Relaxed structures from a DFT study of interstitial W in GaAl7N8 (Cm)

They can include metastable forms and reference structures, such as a clean host or a free molecule. Learned potentials proposed many of the starting structures, and made any amorphous part.

A periodic cell (Al28Ga4N32W, charge -1, atomic moments summing to 0.8 μB), relaxed in r2SCAN:
65
Lattice="-5.0094 -6.2314 -5.3961 5.0094 -6.2314 5.3961 -5.0098 -6.2314 5.3975" pbc="T T T"
N -3.45 -7.198 -3.693
Al -4.994 -7.736 -2.808
Al -2.659 -6.347 -1.995
N -4.406 -9.323 -1.864
Al -7.482 -9.371 -1.815
Al -2.487 -9.332 -1.804
N -4.587 -6.146 -1.722
Al -4.865 -12.37 -0.067
Ga -0.097 -6.268 -0.07
N -2.045 -6.242 -0.087
N -2.286 -12.334 -0.042
N -6.999 -9.341 -0.01
Ga -5.072 -9.307 -0.032
N -1.952 -9.335 0.007
Al -0.044 -9.264 -0.029
Al -0.269 -3.362 0.027
N -2.129 -3.206 -0.048
Ga -0.384 -12.086 0.05
Al -7.575 -10.964 0.87
N -4.472 -10.85 0.947
N 0.548 -10.685 0.95
Al -2.56 -7.769 0.859
N 0.575 -7.785 0.877
N -4.45 -7.746 0.915
N 0.553 -4.759 0.903
Al -2.605 -4.748 0.884
Al -2.633 -10.789 0.952
N -1.913 -7.778 2.626
Al -0.037 -7.764 2.641
N -1.911 -4.672 2.648
N -1.949 -14.006 2.677
N -6.961 -10.937 2.667
Al -5.067 -10.899 2.704
Al -0.058 -10.853 2.712
N -1.947 -10.839 2.701
Al -5.086 -7.782 2.676
Al -0.025 -4.653 2.665
Al -4.765 -14.026 2.807
N -6.559 -14.095 2.958
Al 2.449 -9.381 3.526
N 0.581 -9.296 3.519
N -4.409 -6.234 3.505
N 0.565 -6.216 3.508
Al 2.426 -6.209 3.508
N -4.334 -15.638 3.623
N -4.322 -12.395 3.56
Al -2.445 -12.412 3.607
N -4.475 -9.325 3.609
Al -2.532 -9.278 3.608
Al -2.467 -6.238 3.563
Ga 0.064 -9.389 5.35
N -1.743 -6.16 5.315
N -1.958 -12.442 5.427
Al -0.075 -12.446 5.431
N -1.897 -9.325 5.409
W -3.999 -7.641 5.381
Al 2.578 -7.783 6.242
Al -2.557 -14.011 6.269
Al -2.564 -10.864 6.284
N 0.549 -10.944 6.346
N 0.523 -7.739 6.316
Al -1.744 -7.719 6.488
N -1.962 -14.02 8.076
N -1.928 -10.89 8.078
Al -0.022 -10.894 8.106

A periodic cell (Al28Ga4N32W, charge +1, atomic moments summing to 0.8 μB), relaxed in r2SCAN:
65
Lattice="-5.0094 -6.2314 -5.3961 5.0094 -6.2314 5.3961 -5.0098 -6.2314 5.3975" pbc="T T T"
Al -4.919 -7.842 -2.73
Al -2.501 -6.24 -1.851
Al -7.497 -9.395 -1.818
N -4.34 -9.352 -1.809
Al -2.463 -9.339 -1.756
N -4.42 -6.243 -1.833
Al -2.475 -3.13 -1.845
N -1.943 -6.221 -0.054
N -6.953 -9.353 -0.021
Ga -5.005 -9.332 -0.008
N -1.88 -9.336 0.026
Ga -0.025 -6.287 -0.001
Al -4.995 -6.228 -0.032
N -1.9 -3.142 -0.049
Al -0.024 -3.059 0.019
Al -7.511 -10.918 0.868
N -4.387 -10.933 0.858
Al -2.507 -10.908 0.881
N 0.617 -10.877 0.899
Al -2.497 -7.765 0.855
N 0.641 -7.832 0.893
N -4.387 -7.733 0.893
Al -2.481 -4.677 0.885
N 0.646 -1.564 0.891
N 0.688 -4.548 1.072
N -1.792 -14.186 2.596
Al -5.007 -14.088 2.64
Al -5.04 -10.93 2.588
N -1.807 -7.672 2.608
N -6.905 -14.045 2.678
N -6.912 -10.922 2.657
N -1.917 -10.912 2.695
Al 0.014 -10.914 2.668
Al -5.009 -7.753 2.663
Al 0.079 -7.759 2.669
N -1.879 -4.683 2.682
Al 0.017 -4.669 2.753
N -4.303 -12.573 3.336
Al -2.342 -12.705 3.413
Al -2.39 -9.134 3.441
N 0.623 -9.355 3.513
N -4.397 -9.267 3.508
N -4.378 -15.591 3.586
Al 2.52 -6.258 3.632
N -4.345 -6.244 3.553
Al -2.463 -6.206 3.585
N 0.633 -6.234 3.603
W -3.4 -10.947 4.489
Ga 0.015 -9.38 5.347
Al -4.986 -15.585 5.381
N -1.91 -12.466 5.376
N -1.974 -9.37 5.368
Al 0.022 -6.254 5.384
N 3.066 -6.256 5.418
Ga -5.003 -6.23 5.378
N -1.88 -6.241 5.379
Al 2.505 -7.84 6.247
Al -2.492 -14.028 6.278
N 0.618 -10.949 6.305
Al -2.493 -7.786 6.277
N 0.614 -7.812 6.261
Al -2.365 -10.892 6.566
N -1.897 -14.011 8.076
Al 0.087 -10.92 8.121
N -1.791 -10.92 8.255

A periodic cell (Al28Ga4N32W, charge +3, atomic moments summing to 2.6 μB), relaxed in r2SCAN:
65
Lattice="-5.0094 -6.2314 -5.3961 5.0094 -6.2314 5.3961 -5.0098 -6.2314 5.3975" pbc="T T T"
Al -4.948 -7.83 -2.717
Al -7.512 -9.38 -1.812
N -4.344 -9.341 -1.839
N -4.449 -6.259 -1.796
Al -2.549 -6.244 -1.818
Al -2.466 -9.305 -1.742
Al -5.014 -12.426 -0.022
N -1.957 -12.447 0.048
N -6.956 -9.319 -0.021
Ga -5.011 -9.321 -0.021
N -1.9 -9.314 0.047
Ga -0.089 -6.267 0.002
Al -4.989 -6.222 0.008
N -1.991 -6.211 -0.027
N -2.053 -3.105 -0.007
Al -0.194 -2.996 0.041
Al -7.544 -10.894 0.833
N -4.419 -10.909 0.906
Al -2.53 -10.868 0.906
N 0.601 -10.857 0.874
Al -2.526 -7.771 0.912
N 0.653 -7.783 0.856
N -4.42 -7.741 0.932
Al -2.526 -4.679 0.922
N 0.648 -4.583 0.875
N 0.613 -1.571 0.904
N -1.831 -14.143 2.627
Al 0.103 -10.98 2.636
Al -5.211 -10.881 2.57
N -1.77 -7.662 2.625
Al 0.137 -7.613 2.608
N -6.905 -14.001 2.697
Al -5.015 -13.995 2.704
N -7.067 -10.907 2.662
N -1.857 -10.921 2.719
Al -5.04 -7.773 2.701
N -1.881 -4.67 2.684
Al 0.011 -4.627 2.704
Al -2.303 -12.669 3.483
N -4.352 -12.386 3.523
N 0.436 -9.303 3.537
Al -1.565 -9.191 3.518
N -4.396 -15.534 3.596
N -4.709 -9.372 3.61
Al 2.475 -9.32 3.564
N -4.365 -6.252 3.565
Al -2.476 -6.221 3.588
N 0.642 -6.152 3.595
Al 2.52 -6.211 3.658
W -3.319 -10.685 4.374
Al -5.011 -15.555 5.388
N -1.93 -12.372 5.36
N -1.911 -9.358 5.417
N -1.899 -6.225 5.38
Ga 0.114 -9.332 5.516
Al -2.488 -13.997 6.269
Al -2.511 -7.754 6.29
Al 2.47 -7.768 6.291
N 0.598 -7.703 6.331
N 0.591 -10.95 6.356
Al -2.328 -10.898 6.562
N -1.961 -13.98 8.085
Al 0.068 -10.9 8.169
N -1.815 -10.886 8.259
Ga -0.011 -12.451 10.778

A periodic cell (Al28Ga4N32W, charge +3, atomic moments summing to 2.6 μB), relaxed in r2SCAN:
65
Lattice="-5.0094 -6.2314 -5.3961 5.0094 -6.2314 5.3961 -5.0098 -6.2314 5.3975" pbc="T T T"
Al -5.022 -7.799 -2.664
N -4.43 -6.24 -1.779
Al -2.536 -6.241 -1.792
N -4.289 -9.236 -1.745
Al -2.393 -9.207 -1.701
Al -2.393 -3.274 -1.699
N -6.972 -12.472 0.029
Al -5.063 -12.473 0.018
N -7.007 -9.384 -0.006
Ga -5.073 -9.377 -0.005
N -1.975 -12.47 0.104
Ga -0.05 -12.471 0.131
Al -0.013 -9.357 0.058
N -1.903 -9.338 0.075
N -1.969 -6.24 0.074
N -1.905 -3.141 0.076
Al -0.016 -3.125 0.058
Al -7.533 -10.925 0.943
N -4.419 -10.936 0.89
Al -2.53 -10.895 0.946
Al -2.68 -7.869 0.919
N -4.541 -7.773 0.945
N 0.62 -7.772 0.934
N 0.616 -4.71 0.932
Al -2.677 -4.612 0.922
N 0.604 -10.868 0.968
N 0.603 -1.613 0.967
W -0.825 -6.249 1.996
N -1.904 -14.072 2.724
N -6.876 -13.979 2.718
Al -5.001 -14.035 2.656
N -6.876 -10.964 2.719
Al -5.001 -10.908 2.655
N -1.904 -10.869 2.724
Al -0.012 -10.911 2.733
Al -5.089 -7.829 2.729
N -2.141 -7.72 2.729
N -2.126 -4.761 2.73
Al 0.856 -7.925 2.794
Al 0.84 -4.553 2.793
N -4.319 -12.471 3.425
Al -2.437 -12.47 3.543
N -4.486 -15.575 3.626
Al -2.552 -15.618 3.599
N -4.49 -9.367 3.626
Al -2.555 -9.326 3.599
N -4.658 -6.239 3.621
N 0.684 -6.239 3.637
N 0.719 -9.474 3.652
Al -2.775 -6.24 3.742
Al 2.686 -6.235 3.712
Ga -4.89 -12.473 5.141
N -1.924 -12.471 5.364
Al -0.035 -12.471 5.39
N -1.999 -9.328 5.391
Ga -0.064 -9.335 5.393
Al -2.446 -14.027 6.209
Al -2.453 -10.916 6.212
N 0.472 -10.939 6.343
Al -2.525 -7.787 6.339
N 0.59 -7.776 6.288
Al 2.478 -7.813 6.342
N -2.09 -14.072 8.12
N -2.085 -10.866 8.119
Al -0.08 -10.88 8.126

A periodic cell (Al56Ga8N64W, charge +5, atomic moments summing to 0.9 μB), relaxed in r2SCAN:
129
Lattice="-10.0192 -6.2314 0.0014 10.0192 -6.2314 -0.0014 -0.0004 -6.2314 10.7936" pbc="T T T"
Ga -0.011 -12.452 0.02
N -1.912 -9.345 0
Al -0.016 -9.348 0.004
Al -5.016 -6.263 0.036
Ga 0.003 -6.243 0.024
Al 5.01 -6.225 0.01
Ga 5.007 -3.127 -0.001
Ga 4.995 -9.351 0.091
N -1.838 -3.104 0.134
Al 0.076 -3.109 0.074
Al -2.501 -10.893 0.908
N 0.619 -10.862 0.914
Al 2.505 -10.919 0.899
Al -7.496 -7.792 0.909
N -4.381 -7.769 0.912
Al -2.496 -7.797 0.898
N 0.621 -7.831 0.914
Al 2.511 -7.785 0.903
N 5.642 -7.761 0.905
N -4.377 -4.715 0.908
Al -2.485 -4.688 0.938
N 0.634 -4.658 0.929
Al 2.522 -4.69 0.903
N 5.63 -4.714 0.917
N 0.639 -1.569 0.926
Al 7.531 -7.756 0.953
N -1.88 -10.893 2.722
Al 0.021 -10.913 2.679
N 3.135 -10.913 2.686
N -6.886 -7.807 2.699
Al -5.004 -7.787 2.654
N -1.894 -7.792 2.713
Al 0.007 -7.774 2.675
N 3.127 -7.783 2.691
Al 5.018 -7.788 2.694
N 8.122 -7.779 2.713
Al -4.996 -4.671 2.697
N -1.904 -4.663 2.704
Al -0.009 -4.674 2.692
N 3.114 -4.677 2.699
Al 5 -4.687 2.668
Al -0.003 -1.569 2.674
N 0.649 -12.478 3.538
Al 2.535 -12.476 3.545
Al -7.558 -9.355 3.546
N 0.639 -9.342 3.526
Al -2.475 -12.461 3.586
N -4.405 -9.35 3.556
Al -2.52 -9.346 3.554
Al 2.554 -9.349 3.558
N 5.594 -9.345 3.598
Al 7.507 -9.337 3.594
N -4.382 -6.251 3.561
Al -2.481 -6.21 3.561
N 0.598 -6.23 3.58
Al 2.488 -6.23 3.563
N 5.648 -6.217 3.566
N 0.592 -3.116 3.554
Al -5.211 -9.243 5.169
Al 0.137 -12.661 5.277
N -1.784 -12.56 5.339
Ga 4.986 -12.401 5.345
Ga 0.182 -9.235 5.325
Ga 4.936 -6.338 5.321
N -1.859 -6.11 5.343
N 3.039 -12.488 5.398
N 3.054 -9.355 5.4
Al 4.996 -9.352 5.388
N -6.992 -9.346 5.377
N 8.045 -9.326 5.394
Al 0.05 -6.162 5.359
N 3.026 -6.23 5.385
Ga -0.029 -3.141 5.388
N -1.968 -9.336 5.482
Al -1.461 -11.04 6.199
Al -2.307 -7.558 6.247
Al -2.508 -14.019 6.3
N 0.633 -14.044 6.347
Al 2.487 -14.045 6.323
N 0.458 -10.968 6.297
Al -7.549 -10.909 6.3
N -4.62 -10.858 6.338
Al 2.504 -10.916 6.296
N 5.601 -10.891 6.321
Al 7.505 -10.846 6.306
N -4.304 -7.948 6.341
Al 2.509 -7.776 6.315
N 5.608 -7.81 6.318
N 0.587 -7.71 6.33
N 0.607 -4.693 6.331
W -3.409 -9.709 6.997
N -1.918 -13.993 8.09
Al -0.024 -14.035 8.106
N 3.112 -14.044 8.1
Al 4.955 -13.963 8.146
N -7.014 -10.909 8.122
N 3.049 -10.908 8.086
Al 4.979 -10.897 8.1
N 8.099 -10.905 8.088
Al 9.998 -10.897 8.1
N -1.906 -10.822 8.058
N -1.925 -7.816 8.076
Al 0.024 -7.768 8.117
N 3.087 -7.786 8.1
Al 4.988 -7.816 8.101
Al 0.145 -10.904 8.208
Al -5.233 -11.034 8.32
N -4.281 -9.395 8.853
N 5.611 -9.357 8.948
Al -2.508 -15.574 9.001
N 0.558 -15.575 9.001
Al 2.429 -15.569 9.009
Al -7.574 -12.495 9.027
N -4.427 -12.493 9.016
Al -2.537 -12.494 9.011
N 0.62 -12.487 8.968
Al 2.517 -12.476 9.015
N 5.592 -12.46 8.989
Al 7.489 -12.42 9.009
N 0.572 -9.322 9.023
Al 2.51 -9.335 9.009
N 0.574 -6.227 8.967
Al -2.28 -9.272 9.22
N 3.078 -15.585 10.77
N -6.912 -12.468 10.792
N 3.115 -12.474 10.79
N 8.057 -12.464 10.79
N -1.951 -12.449 10.781
N 3.052 -9.355 10.791

A periodic cell (Al56Ga8N64W, charge +5, atomic moments summing to 0.9 μB), relaxed in r2SCAN:
129
Lattice="-10.0192 -6.2314 0.0014 10.0192 -6.2314 -0.0014 -0.0004 -6.2314 10.7936" pbc="T T T"
N -1.941 -9.358 0.006
N 8.033 -6.216 -0.001
N -1.945 -3.151 0.107
Al -2.735 -4.814 0.727
Al 7.406 -7.71 0.844
Al 2.705 -4.728 0.849
Al -2.554 -10.887 0.904
N 0.586 -10.883 0.929
Al 2.48 -10.891 0.907
N -4.455 -7.755 0.918
Al -2.538 -7.822 0.901
N 0.586 -7.801 0.926
Al 2.477 -7.807 0.9
N 5.58 -7.765 0.922
N -4.517 -4.719 0.913
N 5.508 -4.702 0.927
N 0.627 -4.588 0.946
Al -7.447 -7.697 0.961
N 0.594 -1.634 0.989
W -0.901 -3.381 1.802
N -1.99 -4.608 2.649
Al -5.011 -10.922 2.735
N -1.933 -10.91 2.691
N 3.096 -10.894 2.695
Al 4.966 -10.907 2.711
Al -0.024 -10.843 2.699
N 8.203 -7.887 2.652
Al -4.993 -7.765 2.716
N -1.924 -7.777 2.693
Al -0.017 -7.794 2.702
N 3.119 -7.837 2.679
Al 4.982 -7.806 2.689
N -6.911 -7.734 2.729
N 2.948 -4.703 2.737
Al 0.195 -13.811 2.813
Al 0.969 -4.795 2.803
N 0.621 -3.088 3.478
Al -2.498 -12.428 3.618
Al 2.54 -12.388 3.643
N -4.467 -9.353 3.598
Al 2.493 -9.366 3.606
Al -2.533 -9.347 3.606
N 0.605 -9.326 3.559
N 5.551 -9.345 3.61
Al -2.52 -6.284 3.643
N 5.628 -6.26 3.55
N -4.384 -6.21 3.562
N 0.635 -12.331 3.666
Al -7.38 -9.245 3.666
Al 2.606 -6.419 3.709
N 0.692 -6.327 3.654
Al 7.352 -9.277 3.774
Ga -0.003 -15.583 5.438
Ga -4.965 -12.469 5.438
N -1.899 -12.474 5.388
N 3.073 -12.466 5.411
Ga 5.017 -12.464 5.422
Al 0.004 -12.433 5.446
Al 4.972 -9.351 5.436
N 8.086 -9.351 5.423
N -6.901 -9.342 5.427
Al -4.983 -9.344 5.434
N -1.959 -9.346 5.39
Ga -0.001 -9.336 5.401
N 3.086 -9.345 5.403
N -1.886 -6.222 5.39
Al 0.013 -6.236 5.416
N 3.113 -6.236 5.443
Al -2.488 -14.012 6.33
N 0.62 -13.986 6.306
Al 2.52 -14.015 6.325
Al -7.49 -10.905 6.325
N -4.376 -10.871 6.333
Al -2.49 -10.898 6.31
N 0.619 -10.923 6.326
Al 2.506 -10.912 6.295
N 5.641 -10.869 6.308
Al 7.519 -10.922 6.321
N -4.377 -7.818 6.329
Al -2.49 -7.793 6.312
Al 2.508 -7.788 6.311
N 5.654 -7.838 6.313
N 0.621 -7.747 6.318
N 0.631 -4.702 6.305
Al -4.979 -14.003 8.082
N -1.893 -14.027 8.102
Al 0.005 -14.027 8.099
N 3.118 -14.039 8.104
Al -10.017 -10.905 8.1
N -6.904 -10.894 8.109
Al -5.006 -10.899 8.106
N -1.88 -10.912 8.114
Al 0.011 -10.912 8.082
N 3.153 -10.941 8.071
Al 5.041 -10.93 8.079
N 8.122 -10.915 8.098
Al -5 -7.801 8.101
N -1.88 -7.797 8.117
Al 0.007 -7.773 8.074
N 3.154 -7.756 8.075
Al 2.615 -9.347 8.807
N 0.696 -9.341 8.861
Al -2.495 -15.588 8.988
N 0.575 -15.58 8.997
Al 2.475 -15.582 8.984
Al -7.507 -12.451 8.977
N -4.413 -12.458 9
Al -2.52 -12.481 8.952
N 0.628 -12.454 8.963
Al 2.525 -12.483 8.964
N 5.613 -12.474 8.993
Al 7.506 -12.465 8.97
N -4.359 -9.351 8.984
Al -2.472 -9.354 8.968
N 5.606 -9.351 8.952
N 0.617 -6.241 8.97
Al 0.856 -9.302 10.624
Ga -5.005 -15.559 10.762
Al -0.022 -15.582 10.788
N 3.013 -15.578 10.786
Ga 4.936 -15.571 10.766
N -6.957 -12.45 10.788
Al -5.076 -12.48 10.757
N -1.977 -12.505 10.771
Ga -0.04 -12.501 10.756
N 3.1 -12.499 10.774
Al 4.999 -12.485 10.758
Ga 9.978 -12.438 10.773
N 2.875 -9.319 10.756

A periodic cell (Al28Ga4N32W, charge +5, atomic moments summing to 0.9 μB), relaxed in r2SCAN:
65
Lattice="-5.0094 -6.2314 -5.3961 5.0094 -6.2314 5.3961 -5.0098 -6.2314 5.3975" pbc="T T T"
Al -4.939 -7.906 -2.757
Al -7.531 -9.374 -1.839
N -4.428 -9.403 -1.824
Al -2.548 -9.401 -1.81
N -4.597 -6.275 -1.773
Al -2.593 -6.289 -1.802
N -1.81 -9.258 -0.096
N -1.868 -3.247 -0.085
N -7.008 -9.363 -0.02
Ga -5.041 -9.366 -0.008
N -2.01 -6.268 -0.034
Ga -0.059 -6.24 0.038
N -1.997 -12.503 0.066
Al -4.889 -6.262 0.189
Al -7.619 -10.929 0.812
N 0.403 -10.871 0.845
Al -1.653 -10.808 0.758
N -4.376 -7.852 0.947
Al -2.502 -7.838 0.896
N 0.645 -7.782 0.904
Al -2.499 -4.716 0.899
N 0.625 -4.693 0.896
N 0.567 -1.662 0.875
N -4.531 -11.035 0.982
W -3.452 -12.339 2.015
N -1.924 -13.972 2.632
N -1.892 -10.981 2.64
Al -5.219 -14.207 2.674
N -7.045 -14.052 2.654
N -7.164 -10.933 2.653
Al 0.186 -10.862 2.705
Al -5.329 -10.737 2.71
Al -5.031 -7.814 2.7
N -1.907 -7.834 2.671
Al -0.026 -7.784 2.668
N -1.9 -4.68 2.673
Al -0.015 -4.712 2.674
N -4.403 -15.587 3.536
N -4.573 -12.461 3.459
N -4.405 -6.259 3.515
Al -2.517 -6.258 3.522
N -4.45 -9.384 3.572
Al -2.553 -9.357 3.557
N 0.581 -9.314 3.573
Al 2.443 -9.325 3.579
N 0.562 -6.252 3.58
Al 2.45 -6.243 3.584
Al -1.581 -12.501 3.761
Al -4.911 -15.441 5.297
Ga -4.964 -6.362 5.305
Al -0.154 -6.251 5.27
Al -4.98 -9.441 5.359
N -1.967 -9.384 5.363
Ga -0.042 -9.405 5.372
N -2.015 -6.261 5.356
N -1.783 -12.481 5.526
Al 2.662 -7.997 6.169
Al -2.561 -7.834 6.237
Al -2.485 -14.021 6.328
Al -2.498 -10.939 6.323
N 0.637 -10.899 6.343
N 0.659 -7.685 6.346
N -1.914 -14.038 8.129
N -1.913 -10.928 8.123
Al -0.022 -10.932 8.102

A periodic cell (Al28Ga4N32W, charge +6), relaxed in HSE06:
65
Lattice="-5.0094 -6.2314 -5.3961 5.0094 -6.2314 5.3961 -5.0098 -6.2314 5.3975" pbc="T T T"
Al -5 -7.775 -2.768
N -4.443 -6.213 -1.861
Al -2.56 -6.158 -1.851
N -4.347 -9.248 -1.827
Al -2.476 -9.173 -1.743
Ga -9.982 -12.432 0.023
N -6.832 -12.407 0.047
Al -4.95 -12.412 0.018
Ga -4.998 -9.353 -0.036
N -1.842 -9.353 -0.018
N -6.92 -9.341 -0.048
N -1.983 -3.058 -0.04
N -2.132 -6.116 0.087
Al -7.47 -10.87 0.907
N -4.35 -10.875 0.9
Al -2.467 -10.897 0.865
N 0.671 -10.854 0.88
Al -2.388 -7.902 0.885
N -4.327 -7.583 0.931
N 0.411 -4.611 0.909
W -1.514 -4.548 0.851
N 0.72 -1.506 0.905
N 0.644 -7.828 0.951
Al -3.669 -5.893 1.632
N -1.841 -10.884 2.634
Al 0.031 -10.879 2.64
N -2.171 -4.691 2.571
Al -5 -13.967 2.694
N -1.88 -14.047 2.652
N -6.889 -10.873 2.71
Al -4.991 -10.862 2.666
Al -5.03 -7.84 2.728
N -1.882 -7.705 2.666
Al 0.027 -7.747 2.707
N -6.871 -13.93 2.751
Al 0.788 -4.646 2.777
Al -2.461 -12.44 3.428
N -4.35 -6.158 3.424
N -4.345 -12.412 3.476
N -4.313 -9.33 3.52
Al -2.413 -9.34 3.463
Al 2.482 -9.344 3.521
N -4.459 -15.517 3.612
Al -2.569 -15.509 3.589
N 0.595 -9.33 3.555
N 0.637 -6.244 3.621
Al -2.384 -6.263 3.743
Al 2.527 -6.345 3.652
Al -0.213 -12.562 5.171
Ga -4.401 -12.535 5.311
N -2.094 -12.516 5.316
Al -4.206 -9.254 5.329
Al -4.963 -15.565 5.42
N -2.124 -9.302 5.37
Ga 0.031 -9.282 5.362
N 3.121 -6.233 5.386
Al -2.473 -14.098 6.321
Al -1.936 -10.92 6.271
N 0.605 -7.748 6.309
Al 2.49 -7.727 6.309
N 0.041 -10.991 6.359
Al -2.401 -7.672 6.373
N -1.87 -14.031 8.083
N -2.163 -10.875 8.148
Al -0.254 -10.763 8.297

A periodic cell (Al28Ga4N32W, charge +5, net moment 1 μB), relaxed in HSE06:
65
Lattice="-5.0094 -6.2314 -5.3961 5.0094 -6.2314 5.3961 -5.0098 -6.2314 5.3975" pbc="T T T"
Al -4.84 -7.591 -2.604
N -4.457 -9.334 -1.939
Al -2.495 -6.167 -1.795
Al -2.497 -3.143 -1.793
Al -2.445 -9.245 -1.742
N -4.393 -6.116 -1.73
Ga -0.028 -12.463 0.029
N -6.963 -12.427 -0.024
Al -5.065 -12.435 -0.012
Ga -5.076 -9.357 0.001
N -7.009 -9.343 0.018
N -1.955 -9.341 0.026
N -1.997 -6.223 -0.001
Ga -0.056 -6.236 -0.013
N -1.951 -12.49 0.055
Al -0.066 -9.34 0.069
N -2.033 -3.158 0.135
Al -2.855 -4.803 0.751
Al -7.544 -10.894 0.928
N -4.425 -10.932 0.87
Al -2.54 -10.909 0.886
N 0.593 -10.88 0.923
N -4.431 -7.759 0.867
Al -2.544 -7.783 0.891
N 0.581 -7.788 0.92
N 0.574 -4.572 0.95
N 0.572 -1.639 0.975
W -0.969 -3.397 1.82
N -2.075 -4.6 2.636
N -1.856 -14.141 2.65
N -6.973 -13.97 2.719
Al -5.086 -13.983 2.723
N -6.905 -10.892 2.707
Al -5.014 -10.908 2.656
N -1.882 -10.946 2.662
Al 0.001 -10.866 2.692
Al -5.009 -7.806 2.651
Al -0.001 -7.769 2.693
N -1.893 -7.727 2.664
Al 0.929 -4.805 2.798
N -4.328 -9.35 3.445
Al -2.429 -9.341 3.398
N -4.576 -15.57 3.62
N -4.402 -12.459 3.559
Al -2.524 -12.442 3.576
N 0.592 -9.328 3.582
Al -2.567 -6.273 3.616
N -4.457 -6.237 3.564
Al 2.591 -6.415 3.693
N 0.682 -6.332 3.665
Al -2.748 -15.501 3.769
Al -4.196 -9.304 5.217
N -2.166 -9.316 5.338
N -1.969 -12.516 5.362
Al -0.097 -12.508 5.391
Ga -0.098 -9.292 5.357
Al -2.341 -10.954 6.239
Al -2.549 -14.035 6.338
N 0.327 -10.924 6.333
Al -2.468 -7.697 6.337
N 0.474 -7.75 6.335
Al 2.325 -7.719 6.278
N -1.878 -14.085 8.107
N -2.113 -10.938 8.137
Al -0.113 -10.918 8.159

A periodic cell (Al28Ga4N32W, charge +4, net moment 2 μB), relaxed in HSE06:
65
Lattice="-5.0094 -6.2314 -5.3961 5.0094 -6.2314 5.3961 -5.0098 -6.2314 5.3975" pbc="T T T"
Al -4.887 -7.591 -2.588
N -4.437 -9.324 -1.922
Al -2.498 -6.165 -1.786
Al -2.518 -3.14 -1.787
Al -2.459 -9.25 -1.744
N -4.394 -6.118 -1.731
Ga -0.027 -12.471 0.021
Al -5.077 -12.436 -0.009
Ga -5.078 -9.358 -0.007
N -7.011 -9.349 0.007
N -1.952 -9.342 0.027
N -1.995 -6.219 0.006
Ga -0.052 -6.242 -0.002
N -1.954 -12.484 0.051
Al -0.058 -9.345 0.059
N -2.094 -3.134 0.114
Al -2.81 -4.801 0.841
Al -7.545 -10.893 0.922
N -4.428 -10.935 0.875
Al -2.54 -10.907 0.889
N 0.589 -10.889 0.924
N -4.429 -7.762 0.873
Al -2.54 -7.782 0.893
N 0.584 -7.802 0.923
N 0.641 -4.627 0.927
N 0.574 -1.652 0.975
W -0.903 -3.296 1.71
N -2.094 -4.582 2.641
N -1.899 -14.103 2.674
N -6.969 -13.968 2.722
Al -5.082 -13.988 2.736
N -6.911 -10.887 2.707
Al -5.019 -10.907 2.662
N -1.89 -10.949 2.666
Al -0.007 -10.872 2.692
Al -5.009 -7.806 2.658
Al -0.007 -7.772 2.691
N -1.894 -7.727 2.665
Al 0.867 -4.805 2.791
N -4.322 -9.352 3.45
Al -2.418 -9.337 3.4
N -4.573 -15.569 3.625
N -4.412 -12.453 3.564
Al -2.53 -12.464 3.579
N 0.574 -9.331 3.575
N -4.455 -6.239 3.564
Al -2.543 -6.216 3.577
Al -2.714 -15.566 3.714
Al 2.584 -6.402 3.685
N 0.675 -6.337 3.67
Al -4.164 -9.339 5.222
N -2.151 -9.322 5.342
N -1.954 -12.521 5.364
Al -0.082 -12.499 5.399
Ga -0.082 -9.306 5.366
N -1.961 -6.197 5.368
Al -2.544 -14.044 6.325
Al -2.356 -10.971 6.25
N 0.345 -10.927 6.339
Al -2.462 -7.698 6.337
N 0.458 -7.745 6.339
Al 2.309 -7.702 6.29
N -1.883 -14.084 8.104
N -2.115 -10.938 8.144
Al -0.107 -10.913 8.162

A periodic cell (Al28Ga4N32W, charge +3, net moment 3 μB), relaxed in HSE06:
65
Lattice="-5.0094 -6.2314 -5.3961 5.0094 -6.2314 5.3961 -5.0098 -6.2314 5.3975" pbc="T T T"
Al -4.887 -7.589 -2.583
N -4.411 -9.313 -1.888
Al -2.496 -6.157 -1.778
Al -2.519 -3.14 -1.771
Al -2.453 -9.249 -1.738
N -4.392 -6.112 -1.73
Ga -0.03 -12.478 0.023
Al -5.075 -12.437 -0.007
N -7.015 -9.352 -0.006
Ga -5.079 -9.359 -0.01
N -1.949 -9.341 0.038
N -2.006 -6.209 0.013
Ga -0.058 -6.23 0.003
N -1.961 -12.494 0.055
Al -0.054 -9.342 0.056
N -2.171 -3.152 0.086
Al -7.545 -10.893 0.915
N -4.428 -10.935 0.881
Al -2.54 -10.913 0.892
N 0.587 -10.888 0.921
N -4.43 -7.764 0.879
Al -2.54 -7.773 0.897
N 0.58 -7.802 0.921
Al -2.82 -4.76 0.864
N 0.683 -4.655 0.914
N 0.602 -1.626 0.974
W -0.832 -3.277 1.708
N -2.161 -4.611 2.633
N -1.899 -14.091 2.677
N -6.963 -13.963 2.73
Al -5.079 -13.985 2.737
N -1.893 -10.951 2.669
N -6.914 -10.885 2.7
Al -5.022 -10.905 2.666
Al -0.01 -10.871 2.689
Al -5.015 -7.807 2.662
Al -0.012 -7.768 2.687
N -1.897 -7.728 2.668
Al 0.86 -4.799 2.789
Al -2.415 -9.337 3.407
N -4.32 -9.352 3.453
N -4.575 -15.562 3.628
Al -2.532 -12.479 3.572
N -4.416 -12.45 3.565
N 0.56 -9.327 3.56
N -4.466 -6.248 3.571
Al -2.54 -6.197 3.567
Al -2.7 -15.591 3.676
Al 2.586 -6.401 3.684
N 0.677 -6.335 3.67
Al -4.162 -9.34 5.229
N -2.146 -9.318 5.343
N -1.952 -12.531 5.356
Al -0.082 -12.501 5.399
Ga -0.064 -9.306 5.364
N -1.957 -6.197 5.368
Al -2.547 -14.048 6.314
Al -2.337 -10.976 6.251
N 0.306 -10.934 6.334
Al -2.455 -7.695 6.34
N 0.455 -7.74 6.342
Al 2.318 -7.745 6.284
N -1.89 -14.084 8.094
N -2.107 -10.936 8.152
Al -0.09 -10.914 8.163
